Relaxed structures: P-6m2 LiPd(10-10) on R-3m NaHF2(01-12)

3 cells of LiPd(10-10) on 2 of NaHF2(01-12), with [1-21-3] along [01-1-1]; the film is strained by +1.8% and −4.0% in the plane and +0.4% along its normal. The learned potential PET-MAD placed the film on the substrate, for up to three pairs of terminations. DFT then relaxed up to 6 Å on each side of the interface, with the rest of the substrate held and the rest of the film rigid, and the same atoms of each slab alone.

The interface (28 F, 14 H, 15 Li, 14 Na and 15 Pd atoms), relaxed in r2SCAN+rVV10:
86
Lattice="0 4.9676 0 -6.7182 0 0 0 0 43.2" pbc="T T F"
F -5.04 1.583 6.722
F -1.681 1.583 6.722
H -5.04 0.558 7.08
H -1.681 0.558 7.08
Na -3.361 2.957 7.16
Na -0.001 2.957 7.16
F -5.039 4.415 7.495
F -1.68 4.415 7.495
F -3.36 2.78 9.405
F -0.001 2.78 9.405
H -3.36 1.742 9.845
H -0.001 1.742 9.845
Na -5.041 4.23 9.8
Na -1.682 4.23 9.8
F -3.361 0.694 10.275
F -0.002 0.694 10.275
F -5.039 3.954 12.084
F -1.68 3.954 12.084
Na -3.359 0.425 12.528
Na 0 0.425 12.528
H -5.039 2.909 12.528
H -1.68 2.909 12.528
F -5.039 1.863 12.971
F -1.68 1.863 12.971
F -3.359 0.122 14.763
F 0 0.122 14.763
Na -5.039 1.56 15.206
Na -1.68 1.56 15.206
H -3.359 4.044 15.206
H 0 4.044 15.206
F -3.359 2.998 15.649
F 0 2.998 15.649
F -5.039 1.258 17.441
F -1.68 1.258 17.441
H -5.039 0.212 17.884
H -1.68 0.212 17.884
Na -3.359 2.696 17.884
Na 0 2.696 17.884
F -5.039 4.134 18.328
F -1.68 4.134 18.328
F -3.362 2.432 20.143
F -0.009 2.421 20.132
Na -1.672 3.897 20.543
H -3.366 1.389 20.587
H -0.007 1.384 20.633
Na -5.061 3.869 20.608
F -3.366 0.34 21.018
F -0.01 0.368 21.102
F -1.659 3.577 22.742
F -5.079 3.562 22.851
H -1.688 2.581 23.147
H -5.046 2.485 23.272
Na -3.385 4.95 23.272
Na -0.009 0.037 23.426
F -5.004 1.436 23.637
F -1.755 1.494 23.646
Li -2.17 1.884 25.4
Pd -4.461 1.098 26.216
Pd -0.007 2.81 26.265
Pd -2.22 4.394 26.266
Li -4.45 3.567 26.666
Li -0.013 0.338 26.791
Pd -3.372 0.298 28.508
Pd -5.58 1.952 28.548
Pd -1.083 3.625 28.549
Li -1.142 1.149 29.129
Li -3.316 2.775 29.071
Li -5.573 4.434 29.216
Pd -4.453 1.138 30.865
Pd -6.708 2.782 30.875
Pd -2.232 4.443 30.854
Li -6.704 0.303 31.659
Li -2.225 1.959 31.659
Li -4.465 3.615 31.659
Pd -3.342 0.305 33.233
Pd -5.581 1.961 33.233
Pd -1.102 3.617 33.233
Li -1.104 1.131 34.081
Li -3.344 2.787 34.081
Li -5.583 4.443 34.081
Pd -4.461 1.13 35.605
Pd -6.7 2.786 35.605
Pd -2.221 4.442 35.605
Li -6.703 0.303 36.605
Li -2.224 1.959 36.605
Li -4.463 3.615 36.605

The strained slab of P-6m2 LiPd(10-10) alone (15 Li and 15 Pd atoms), relaxed in r2SCAN+rVV10:
30
Lattice="0 4.9676 0 -6.7182 0 0 0 0 24" pbc="T T F"
Pd -4.478 1.124 6.775
Pd -6.717 2.78 6.775
Pd -2.239 4.435 6.775
Li 0 0.297 7.253
Li -2.239 1.952 7.253
Li -4.479 3.609 7.254
Pd -3.357 0.297 9.091
Pd -5.596 1.954 9.091
Pd -1.117 3.609 9.091
Li -1.117 1.125 9.765
Li -3.356 2.781 9.764
Li -5.596 4.438 9.765
Pd -4.475 1.127 11.435
Pd -6.714 2.783 11.436
Pd -2.235 4.439 11.435
Li -6.715 0.3 12.238
Li -2.236 1.955 12.238
Li -4.475 3.611 12.238
Pd -3.352 0.301 13.812
Pd -5.591 1.957 13.812
Pd -1.113 3.613 13.812
Li -1.115 1.127 14.66
Li -3.354 2.783 14.66
Li -5.593 4.439 14.66
Pd -4.471 1.127 16.184
Pd -6.71 2.783 16.184
Pd -2.232 4.438 16.184
Li -6.713 0.299 17.184
Li -2.234 1.955 17.184
Li -4.473 3.611 17.184
